Relaxed structures from a DFT study of Ti(CH3CH(CH3)O) adsorbed on Si-terminated C49-TiSi2(021) (axes a < c < b)

They can include metastable forms and reference structures, such as a clean host or a free molecule. Learned potentials proposed many of the starting structures, and made any amorphous part.

A slab (C3H7OSi60Ti31), relaxed in rev-vdW-DF2 with the first 50 atoms held:
102
Lattice="11.7086 0 0 -1.6479 11.592 0 0 0 27.5" pbc="T T F"
Si 1.822 2.099 6
Si 10.859 4.418 6
Si 8.188 6.736 6
Si 5.517 9.055 6
Si 2.845 11.373 6
Si 8.806 2.053 6.371
Si 6.135 4.371 6.371
Si 3.464 6.689 6.371
Si 0.793 9.008 6.371
Si 9.83 11.326 6.371
Ti 7.108 0.096 7.026
Ti 4.437 2.414 7.026
Ti 1.766 4.732 7.026
Ti -0.906 7.051 7.026
Ti 8.132 9.369 7.026
Ti 11.299 2.226 7.299
Ti 8.627 4.544 7.299
Ti 5.956 6.863 7.299
Ti 3.285 9.181 7.299
Ti 0.614 11.499 7.299
Si 9.6 0.269 7.954
Si 6.929 2.587 7.954
Si 4.258 4.906 7.954
Si 1.586 7.224 7.954
Si -1.085 9.543 7.954
Si 4.876 0.222 8.325
Si 2.205 2.541 8.325
Si -0.466 4.859 8.325
Si 8.571 7.177 8.325
Si 5.9 9.496 8.325
Si 0.732 0.844 9.162
Si 9.77 3.162 9.162
Si 7.098 5.481 9.162
Si 4.427 7.799 9.162
Si 1.756 10.117 9.162
Si 7.717 0.797 9.533
Si 5.045 3.115 9.533
Si 2.374 5.434 9.533
Si -0.297 7.752 9.533
Si 8.74 10.07 9.533
Ti 3.347 1.158 10.188
Ti 0.676 3.477 10.188
Ti 9.713 5.795 10.188
Ti 7.042 8.114 10.188
Ti 4.371 10.432 10.188
Ti 10.209 0.97 10.46
Ti 7.538 3.289 10.46
Ti 4.866 5.607 10.46
Ti 2.195 7.926 10.46
Ti -0.476 10.244 10.46
Si 5.838 1.343 11.129
Si 3.172 3.654 11.134
Si 0.508 5.969 11.129
Si 9.538 8.285 11.123
Si 6.86 10.609 11.123
Si 1.148 1.323 11.531
Si 10.19 3.634 11.516
Si 7.503 5.949 11.509
Si 4.834 8.265 11.509
Si 2.164 10.6 11.516
Si 8.71 1.957 12.318
Si 6.04 4.267 12.331
Si 3.375 6.581 12.331
Si 0.711 8.899 12.318
Si 9.736 11.218 12.325
Si 7.632 8.793 12.746
Si 3.915 1.823 12.807
Si 1.254 4.133 12.807
Si 10.318 6.451 12.786
Si 4.935 11.123 12.787
Ti 8.589 4.492 13.337
Ti 3.239 9.136 13.337
Ti 11.244 2.151 13.373
Ti 5.921 6.822 13.363
Ti 0.547 11.434 13.373
Ti 10.209 8.972 13.547
Ti 7.446 11.371 13.547
Ti 6.457 2.053 13.605
Ti 3.79 4.367 13.612
Ti 1.124 6.681 13.604
Si 4.786 0.13 14.363
Si 2.13 2.454 14.377
Si -0.545 4.757 14.363
Si 8.494 6.947 14.366
Si 5.684 9.388 14.367
Si 8.875 2.156 14.642
Si 6.227 4.471 14.65
Si 3.55 6.794 14.65
Si 0.886 9.089 14.642
Si 9.827 11.323 14.673
Ti 8 9.214 15.383
O 8.301 9.532 17.108
H 10.734 0.465 17.68
H -0.855 10.203 17.672
H 9.105 0.125 18.326
H 10.447 8.596 18.331
C 8.805 10.015 18.346
C 10.286 9.676 18.455
C 8.528 11.509 18.456
H 8.246 9.48 19.138
H 10.491 0.293 19.441
H -1.03 9.981 19.436

A slab (C3H7OSi60Ti31), relaxed in rev-vdW-DF2 with the first 50 atoms held:
102
Lattice="11.7086 0 0 -1.6479 11.592 0 0 0 27.5" pbc="T T F"
Si 1.822 2.099 6
Si 10.859 4.418 6
Si 8.188 6.736 6
Si 5.517 9.055 6
Si 2.845 11.373 6
Si 8.806 2.053 6.371
Si 6.135 4.371 6.371
Si 3.464 6.689 6.371
Si 0.793 9.008 6.371
Si 9.83 11.326 6.371
Ti 7.108 0.096 7.026
Ti 4.437 2.414 7.026
Ti 1.766 4.732 7.026
Ti -0.906 7.051 7.026
Ti 8.132 9.369 7.026
Ti 11.299 2.226 7.299
Ti 8.627 4.544 7.299
Ti 5.956 6.863 7.299
Ti 3.285 9.181 7.299
Ti 0.614 11.499 7.299
Si 9.6 0.269 7.954
Si 6.929 2.587 7.954
Si 4.258 4.906 7.954
Si 1.586 7.224 7.954
Si -1.085 9.543 7.954
Si 4.876 0.222 8.325
Si 2.205 2.541 8.325
Si -0.466 4.859 8.325
Si 8.571 7.177 8.325
Si 5.9 9.496 8.325
Si 0.732 0.844 9.162
Si 9.77 3.162 9.162
Si 7.098 5.481 9.162
Si 4.427 7.799 9.162
Si 1.756 10.117 9.162
Si 7.717 0.797 9.533
Si 5.045 3.115 9.533
Si 2.374 5.434 9.533
Si -0.297 7.752 9.533
Si 8.74 10.07 9.533
Ti 3.347 1.158 10.188
Ti 0.676 3.477 10.188
Ti 9.713 5.795 10.188
Ti 7.042 8.114 10.188
Ti 4.371 10.432 10.188
Ti 10.209 0.97 10.46
Ti 7.538 3.289 10.46
Ti 4.866 5.607 10.46
Ti 2.195 7.926 10.46
Ti -0.476 10.244 10.46
Si 5.843 1.329 11.123
Si 3.165 3.654 11.123
Si 0.495 5.98 11.129
Si 9.538 8.291 11.134
Si 6.875 10.605 11.129
Si 1.139 1.31 11.509
Si 10.178 3.645 11.516
Si 7.514 5.96 11.53
Si 4.848 8.271 11.516
Si 2.16 10.586 11.509
Si 8.725 1.944 12.318
Si 6.042 4.263 12.324
Si 3.368 6.594 12.318
Si 0.698 8.904 12.331
Si 9.741 11.218 12.331
Si 3.937 1.839 12.747
Si 1.241 4.167 12.788
Si 10.281 6.46 12.807
Si 7.62 8.77 12.807
Si 4.975 11.088 12.786
Ti 11.254 2.181 13.338
Ti 3.247 9.129 13.337
Ti 8.561 4.479 13.373
Ti 5.902 6.788 13.372
Ti 0.579 11.46 13.363
Ti 6.515 2.017 13.547
Ti 3.752 4.416 13.547
Ti 1.114 6.69 13.605
Ti 10.156 9.004 13.612
Ti 7.49 11.318 13.604
Si 1.992 2.433 14.369
Si -0.556 4.767 14.363
Si 8.496 7.091 14.377
Si 5.821 9.394 14.363
Si 3.152 11.585 14.366
Si 8.9 2.134 14.641
Si 3.533 6.793 14.642
Si 6.133 4.369 14.671
Si 0.884 9.108 14.65
Si 9.916 11.43 14.65
Ti 4.312 2.261 15.384
O 4.638 2.58 17.105
H 7.187 3.354 17.586
H 5.342 5.125 17.683
H 6.871 1.715 18.219
C 5.173 3.064 18.33
C 6.671 2.785 18.375
H 3.759 4.711 18.397
C 4.843 4.545 18.476
H 4.67 2.495 19.134
H 7.087 3.083 19.348
H 5.187 4.92 19.451

A slab (C3H7OSi60Ti31), relaxed in rev-vdW-DF2 with the first 50 atoms held:
102
Lattice="11.7086 0 0 -1.6479 11.592 0 0 0 27.5" pbc="T T F"
Si 1.822 2.099 6
Si 10.859 4.418 6
Si 8.188 6.736 6
Si 5.517 9.055 6
Si 2.845 11.373 6
Si 8.806 2.053 6.371
Si 6.135 4.371 6.371
Si 3.464 6.689 6.371
Si 0.793 9.008 6.371
Si 9.83 11.326 6.371
Ti 7.108 0.096 7.026
Ti 4.437 2.414 7.026
Ti 1.766 4.732 7.026
Ti -0.906 7.051 7.026
Ti 8.132 9.369 7.026
Ti 11.299 2.226 7.299
Ti 8.627 4.544 7.299
Ti 5.956 6.863 7.299
Ti 3.285 9.181 7.299
Ti 0.614 11.499 7.299
Si 9.6 0.269 7.954
Si 6.929 2.587 7.954
Si 4.258 4.906 7.954
Si 1.586 7.224 7.954
Si -1.085 9.543 7.954
Si 4.876 0.222 8.325
Si 2.205 2.541 8.325
Si -0.466 4.859 8.325
Si 8.571 7.177 8.325
Si 5.9 9.496 8.325
Si 0.732 0.844 9.162
Si 9.77 3.162 9.162
Si 7.098 5.481 9.162
Si 4.427 7.799 9.162
Si 1.756 10.117 9.162
Si 7.717 0.797 9.533
Si 5.045 3.115 9.533
Si 2.374 5.434 9.533
Si -0.297 7.752 9.533
Si 8.74 10.07 9.533
Ti 3.347 1.158 10.188
Ti 0.676 3.477 10.188
Ti 9.713 5.795 10.188
Ti 7.042 8.114 10.188
Ti 4.371 10.432 10.188
Ti 10.209 0.97 10.46
Ti 7.538 3.289 10.46
Ti 4.866 5.607 10.46
Ti 2.195 7.926 10.46
Ti -0.476 10.244 10.46
Si 5.836 1.335 11.123
Si 3.167 3.662 11.129
Si 0.5 5.973 11.134
Si 9.546 8.287 11.129
Si 6.867 10.603 11.123
Si 1.14 1.326 11.516
Si 10.185 3.641 11.531
Si 7.519 5.952 11.516
Si 4.832 8.267 11.509
Si 2.163 10.584 11.509
Si 8.713 1.944 12.325
Si 6.039 4.275 12.318
Si 3.369 6.586 12.331
Si 0.704 8.899 12.331
Si 9.748 11.218 12.318
Si 4.96 11.112 12.746
Si 3.912 1.849 12.787
Si 1.244 4.142 12.807
Si 10.291 6.451 12.807
Si 7.646 8.77 12.786
Ti 5.918 6.811 13.337
Ti 0.568 11.454 13.338
Ti 11.232 2.161 13.373
Ti 8.573 4.47 13.373
Ti 3.25 9.141 13.363
Ti 6.423 2.097 13.547
Ti 7.538 11.29 13.547
Ti 3.785 4.371 13.604
Ti 1.119 6.685 13.612
Ti 10.161 9 13.604
Si 4.661 0.114 14.368
Si 2.115 2.449 14.363
Si -0.541 4.773 14.377
Si 8.492 7.075 14.363
Si 5.823 9.266 14.367
Si 6.204 4.474 14.642
Si 3.555 6.789 14.65
Si 0.879 9.112 14.65
Si 9.923 11.408 14.642
Si 8.804 2.05 14.672
Ti 5.331 11.534 15.383
O 7.284 0.265 17.106
H 9.829 0.984 17.656
H 8.028 2.804 17.672
C 7.787 0.757 18.341
H 6.41 2.436 18.329
H 7.806 10.96 18.313
C 9.275 0.444 18.44
C 7.486 2.247 18.452
H 7.244 0.213 19.136
H 9.667 0.754 19.42
H 7.801 2.629 19.434

A slab (C3H7OSi60Ti31), relaxed in rev-vdW-DF2 with the first 50 atoms held:
102
Lattice="11.7086 0 0 -1.6479 11.592 0 0 0 27.5" pbc="T T F"
Si 1.822 2.099 6
Si 10.859 4.418 6
Si 8.188 6.736 6
Si 5.517 9.055 6
Si 2.845 11.373 6
Si 8.806 2.053 6.371
Si 6.135 4.371 6.371
Si 3.464 6.689 6.371
Si 0.793 9.008 6.371
Si 9.83 11.326 6.371
Ti 7.108 0.096 7.026
Ti 4.437 2.414 7.026
Ti 1.766 4.732 7.026
Ti -0.906 7.051 7.026
Ti 8.132 9.369 7.026
Ti 11.299 2.226 7.299
Ti 8.627 4.544 7.299
Ti 5.956 6.863 7.299
Ti 3.285 9.181 7.299
Ti 0.614 11.499 7.299
Si 9.6 0.269 7.954
Si 6.929 2.587 7.954
Si 4.258 4.906 7.954
Si 1.586 7.224 7.954
Si -1.085 9.543 7.954
Si 4.876 0.222 8.325
Si 2.205 2.541 8.325
Si -0.466 4.859 8.325
Si 8.571 7.177 8.325
Si 5.9 9.496 8.325
Si 0.732 0.844 9.162
Si 9.77 3.162 9.162
Si 7.098 5.481 9.162
Si 4.427 7.799 9.162
Si 1.756 10.117 9.162
Si 7.717 0.797 9.533
Si 5.045 3.115 9.533
Si 2.374 5.434 9.533
Si -0.297 7.752 9.533
Si 8.74 10.07 9.533
Ti 3.347 1.158 10.188
Ti 0.676 3.477 10.188
Ti 9.713 5.795 10.188
Ti 7.042 8.114 10.188
Ti 4.371 10.432 10.188
Ti 10.209 0.97 10.46
Ti 7.538 3.289 10.46
Ti 4.866 5.607 10.46
Ti 2.195 7.926 10.46
Ti -0.476 10.244 10.46
Si 5.838 1.343 11.129
Si 3.172 3.654 11.134
Si 0.509 5.968 11.129
Si 9.538 8.285 11.123
Si 6.86 10.609 11.123
Si 1.148 1.323 11.531
Si 10.19 3.634 11.516
Si 7.503 5.949 11.509
Si 4.834 8.265 11.509
Si 2.164 10.6 11.516
Si 8.711 1.957 12.318
Si 6.04 4.268 12.331
Si 3.375 6.581 12.331
Si 0.711 8.899 12.318
Si 9.736 11.218 12.325
Si 7.632 8.794 12.746
Si 3.915 1.823 12.807
Si 1.254 4.133 12.807
Si 10.318 6.451 12.785
Si 4.936 11.123 12.788
Ti 8.589 4.492 13.337
Ti 3.24 9.136 13.338
Ti 11.244 2.151 13.373
Ti 5.921 6.823 13.363
Ti 0.547 11.435 13.373
Ti 10.209 8.971 13.547
Ti 7.446 11.371 13.547
Ti 6.457 2.053 13.605
Ti 3.79 4.367 13.612
Ti 1.124 6.681 13.604
Si 4.787 0.131 14.363
Si 2.13 2.454 14.377
Si -0.545 4.757 14.363
Si 8.495 6.946 14.366
Si 5.686 9.388 14.369
Si 8.875 2.156 14.642
Si 6.227 4.471 14.65
Si 3.55 6.794 14.65
Si 0.886 9.089 14.642
Si 9.827 11.323 14.673
Ti 8.005 9.212 15.383
O 8.326 9.513 17.108
H -0.805 10.121 17.637
H 10.822 0.412 17.724
H 10.478 8.502 18.257
C 8.866 9.953 18.347
H 9.203 0.091 18.403
C 10.342 9.581 18.415
C 8.625 11.449 18.5
H 8.312 9.41 19.137
H -0.949 9.849 19.396
H 10.621 0.202 19.485

A slab (C3H7OSi60Ti31), relaxed in rev-vdW-DF2 with the first 50 atoms held:
102
Lattice="11.7086 0 0 -1.6479 11.592 0 0 0 27.5" pbc="T T F"
Si 1.822 2.099 6
Si 10.859 4.418 6
Si 8.188 6.736 6
Si 5.517 9.055 6
Si 2.845 11.373 6
Si 8.806 2.053 6.371
Si 6.135 4.371 6.371
Si 3.464 6.689 6.371
Si 0.793 9.008 6.371
Si 9.83 11.326 6.371
Ti 7.108 0.096 7.026
Ti 4.437 2.414 7.026
Ti 1.766 4.732 7.026
Ti -0.906 7.051 7.026
Ti 8.132 9.369 7.026
Ti 11.299 2.226 7.299
Ti 8.627 4.544 7.299
Ti 5.956 6.863 7.299
Ti 3.285 9.181 7.299
Ti 0.614 11.499 7.299
Si 9.6 0.269 7.954
Si 6.929 2.587 7.954
Si 4.258 4.906 7.954
Si 1.586 7.224 7.954
Si -1.085 9.543 7.954
Si 4.876 0.222 8.325
Si 2.205 2.541 8.325
Si -0.466 4.859 8.325
Si 8.571 7.177 8.325
Si 5.9 9.496 8.325
Si 0.732 0.844 9.162
Si 9.77 3.162 9.162
Si 7.098 5.481 9.162
Si 4.427 7.799 9.162
Si 1.756 10.117 9.162
Si 7.717 0.797 9.533
Si 5.045 3.115 9.533
Si 2.374 5.434 9.533
Si -0.297 7.752 9.533
Si 8.74 10.07 9.533
Ti 3.347 1.158 10.188
Ti 0.676 3.477 10.188
Ti 9.713 5.795 10.188
Ti 7.042 8.114 10.188
Ti 4.371 10.432 10.188
Ti 10.209 0.97 10.46
Ti 7.538 3.289 10.46
Ti 4.866 5.607 10.46
Ti 2.195 7.926 10.46
Ti -0.476 10.244 10.46
Si 5.836 1.335 11.123
Si 3.166 3.662 11.129
Si 0.5 5.973 11.134
Si 9.546 8.287 11.129
Si 6.867 10.603 11.123
Si 1.14 1.326 11.516
Si 10.185 3.641 11.531
Si 7.519 5.952 11.516
Si 4.832 8.267 11.509
Si 2.162 10.584 11.509
Si 8.713 1.944 12.325
Si 6.039 4.275 12.318
Si 3.369 6.586 12.331
Si 0.703 8.899 12.331
Si 9.748 11.218 12.318
Si 4.96 11.112 12.746
Si 3.911 1.849 12.786
Si 1.244 4.142 12.807
Si 10.291 6.451 12.807
Si 7.646 8.77 12.787
Ti 5.918 6.811 13.337
Ti 0.567 11.454 13.337
Ti 11.232 2.161 13.373
Ti 8.573 4.47 13.373
Ti 3.25 9.141 13.363
Ti 6.422 2.097 13.547
Ti 7.538 11.29 13.547
Ti 3.785 4.371 13.604
Ti 1.119 6.685 13.612
Ti 10.161 9 13.604
Si 4.66 0.114 14.366
Si 2.115 2.449 14.363
Si -0.541 4.772 14.377
Si 8.492 7.075 14.363
Si 5.823 9.267 14.367
Si 6.203 4.474 14.642
Si 3.555 6.789 14.65
Si 0.879 9.112 14.65
Si 9.923 11.408 14.642
Si 8.804 2.05 14.672
Ti 5.327 11.536 15.382
O 7.258 0.28 17.106
H 9.717 1.252 17.666
H 7.739 2.878 17.669
C 7.705 0.82 18.342
H 6.166 2.351 18.327
H 7.856 11.197 18.318
C 9.217 0.657 18.447
C 7.255 2.272 18.451
H 7.217 0.224 19.136
H 9.572 1.002 19.429
H 7.53 2.686 19.432
